Relaxed surfaces of Zr4CrCo3As4 (Pm)

Miller indices refer to the conventional cell with roughly a = 6.5 Å, b = 3.8 Å, c = 7.4 Å, beta = 90.5°. A slab's termination, or an adsorbate's site, needn't be the most stable one. Unless it was free, the lattice is the bulk crystal's, which may come from another functional.

A (10-1) slab (24 As, 18 Co, 6 Cr and 24 Zr atoms), relaxed in PBEsol with the first 24 atoms held:
72
Lattice="3.8031 0 0 0 19.434 0 0 0 28.1447" pbc="T T F"
Zr 0 3.797 12.444
As 1.902 5.753 12.364
Zr 0 13.514 12.444
As 1.902 15.47 12.364
Zr 1.902 8.507 12.673
Zr 1.902 18.224 12.673
Co 0 0.874 13.116
Co 0 10.591 13.116
As 1.902 2.2 13.545
As 1.902 11.917 13.545
Cr 0 6.404 13.702
Cr 0 16.121 13.702
Co 1.902 4.514 14.477
Co 1.902 14.231 14.477
As 0 8.743 14.628
As 0 18.46 14.628
Co 1.902 0.35 15.067
Co 1.902 10.067 15.067
Zr 0 2.401 15.506
Zr 0 12.118 15.506
Zr 1.902 7.123 15.735
Zr 1.902 16.84 15.735
As 0 5.125 15.781
As 0 14.842 15.781
As 1.902 0.307 7.466
As 1.902 10.024 7.466
Zr 0 8.059 7.769
Zr 0 17.776 7.769
Zr 1.902 3.157 7.941
Zr 1.902 12.874 7.941
As 1.902 6.254 8.385
As 1.902 15.97 8.385
Co 0 5.066 8.482
Co 0 14.783 8.482
Cr 0 0.979 8.79
Cr 0 10.696 8.79
Co 1.902 8.797 9.577
Co 1.902 18.514 9.577
As 0 3.214 9.817
As 0 12.931 9.817
Co 1.902 4.568 10.255
Co 1.902 14.285 10.255
Zr 0 6.624 10.608
Zr 0 16.341 10.608
Zr 1.902 1.632 10.889
As 0 9.365 10.88
Zr 1.902 11.349 10.889
As 0 19.082 10.88
As 1.902 1.543 17.272
Zr 0 9.291 17.309
As 1.902 11.26 17.272
Zr 0 19.008 17.309
Zr 1.902 4.261 17.554
Zr 1.902 13.978 17.554
Co 0 6.359 17.928
Co 0 16.076 17.928
As 1.902 7.714 18.374
As 1.902 17.431 18.374
Cr 0 2.151 18.689
Cr 0 11.868 18.689
Co 1.902 0.215 19.253
Co 1.902 9.932 19.253
As 0 4.551 19.647
As 0 14.268 19.647
Co 1.902 5.843 19.703
Co 1.902 15.56 19.703
Zr 0 7.56 20.288
Zr 0 17.277 20.288
Zr 1.902 2.705 20.405
Zr 1.902 12.422 20.405
As 0 0.615 20.635
As 0 10.332 20.635

A (101) slab (24 As, 18 Co, 6 Cr and 24 Zr atoms), relaxed in PBEsol with the first 24 atoms held:
72
Lattice="3.8031 0 0 0 19.6037 0 0 0 27.9272" pbc="T T F"
As 1.902 8.862 12.322
As 1.902 18.664 12.322
Zr 0 1.031 12.363
Zr 0 10.833 12.363
Zr 1.902 6.143 12.526
Zr 1.902 15.945 12.526
Cr 0 4.037 12.991
Cr 0 13.839 12.991
As 1.902 2.629 13.474
As 1.902 12.431 13.474
Co 0 8.274 13.586
Co 0 18.076 13.586
Co 1.902 0.344 14.345
Co 1.902 10.146 14.345
As 0 5.943 14.515
As 0 15.745 14.515
Co 1.902 4.575 14.962
Co 1.902 14.377 14.962
Zr 0 2.469 15.424
Zr 0 12.271 15.424
Zr 1.902 7.58 15.6
As 0 9.548 15.605
Zr 1.902 17.381 15.6
As 0 19.35 15.605
As 1.902 4.439 7.401
As 1.902 14.241 7.401
Zr 1.902 1.833 7.812
Zr 0 6.374 7.773
Zr 1.902 11.635 7.812
Zr 0 16.176 7.773
Cr 0 9.583 8.257
Cr 0 19.385 8.257
As 1.902 8.134 8.515
As 1.902 17.935 8.515
Co 0 3.937 8.772
Co 0 13.739 8.772
Co 1.902 5.8 9.498
Co 1.902 15.602 9.498
As 0 1.679 9.721
As 0 11.48 9.721
Co 1.902 0.27 10.117
Co 1.902 10.072 10.117
Zr 0 7.968 10.578
Zr 0 17.77 10.578
Zr 1.902 3.282 10.801
As 0 5.238 10.803
Zr 1.902 13.084 10.801
As 0 15.04 10.803
As 1.902 3.358 17.125
As 1.902 13.16 17.125
Zr 0 5.331 17.18
Zr 0 15.133 17.18
Zr 1.902 0.624 17.39
Zr 1.902 10.426 17.39
Cr 0 8.317 17.773
Cr 0 18.119 17.773
As 1.902 6.885 18.27
As 1.902 16.687 18.27
Co 0 2.856 18.461
Co 0 12.658 18.461
Co 1.902 4.643 19.118
Co 1.902 14.445 19.118
As 0 0.27 19.606
Co 1.902 8.781 19.6
As 0 10.072 19.606
Co 1.902 18.583 19.6
Zr 1.902 2.192 20.149
Zr 1.902 11.994 20.149
Zr 0 6.982 20.173
Zr 0 16.784 20.173
As 0 4.239 20.512
As 0 14.04 20.512

A (001) slab (8 As, 6 Co, 2 Cr and 8 Zr atoms, net moment 1.5 μB), relaxed in PBEsol with the first 8 atoms held:
24
Lattice="3.8031 0 0 0 6.4656 0 0 0 28.7089" pbc="T T F"
Zr 1.902 0.14 12.018
Zr 1.902 3.39 12.995
As 0 1.49 13.492
Cr 0 5.55 13.899
Co 1.902 0.912 14.81
As 1.902 4.972 15.27
Zr 0 3.079 15.722
Zr 0 6.32 16.689
Co 1.902 0.984 7.839
As 1.902 4.975 7.864
Zr 0 3.079 8.382
Zr 0 6.343 9.278
As 1.902 1.83 9.947
Co 1.902 4.16 10.238
Co 0 2.361 11.121
As 0 4.716 11.516
As 1.902 1.722 17.161
Co 1.902 4.086 17.572
Co 0 2.293 18.438
As 0 4.659 18.803
Zr 1.902 0.127 19.386
Zr 1.902 3.334 20.241
As 0 1.506 20.776
Cr 0 5.415 21.277

A (100) slab (16 As, 12 Co, 4 Cr and 16 Zr atoms), relaxed in PBEsol with the first 18 atoms held:
48
Lattice="3.8031 0 0 0 14.6211 0 0 0 27.162" pbc="T T F"
Co 1.902 6.863 11.791
Co 1.902 14.173 11.791
As 0 0.876 12.358
As 0 8.186 12.358
As 1.902 4.516 12.634
As 1.902 11.826 12.634
Co 0 3.241 13.197
Co 0 10.551 13.197
Zr 0 5.971 13.965
Zr 0 13.281 13.965
Zr 1.902 1.39 14.252
Zr 1.902 8.7 14.252
Co 1.902 4.147 15.002
Co 1.902 11.457 15.002
As 0 2.866 15.555
As 0 10.177 15.555
As 1.902 6.439 15.855
As 1.902 13.749 15.855
Zr 0 5.553 7.709
Zr 0 12.863 7.709
Zr 1.902 1.274 7.985
Zr 1.902 8.585 7.985
Co 1.902 4.156 8.703
Co 1.902 11.467 8.703
As 0 2.899 9.021
As 0 10.209 9.021
As 1.902 6.396 9.452
As 1.902 13.707 9.452
Cr 0 0.5 9.779
Cr 0 7.811 9.779
Zr 0 5.001 10.814
Zr 0 12.312 10.814
Zr 1.902 2.349 11.005
Zr 1.902 9.659 11.005
Cr 0 0.51 16.412
Cr 0 7.821 16.412
Zr 0 5.039 17.289
Zr 0 12.349 17.289
Zr 1.902 2.356 17.561
Zr 1.902 9.666 17.561
Co 1.902 6.899 18.122
Co 1.902 14.21 18.122
As 0 0.799 18.857
As 0 8.109 18.857
Co 0 3.293 19.223
As 1.902 4.71 19.24
Co 0 10.604 19.223
As 1.902 12.02 19.24
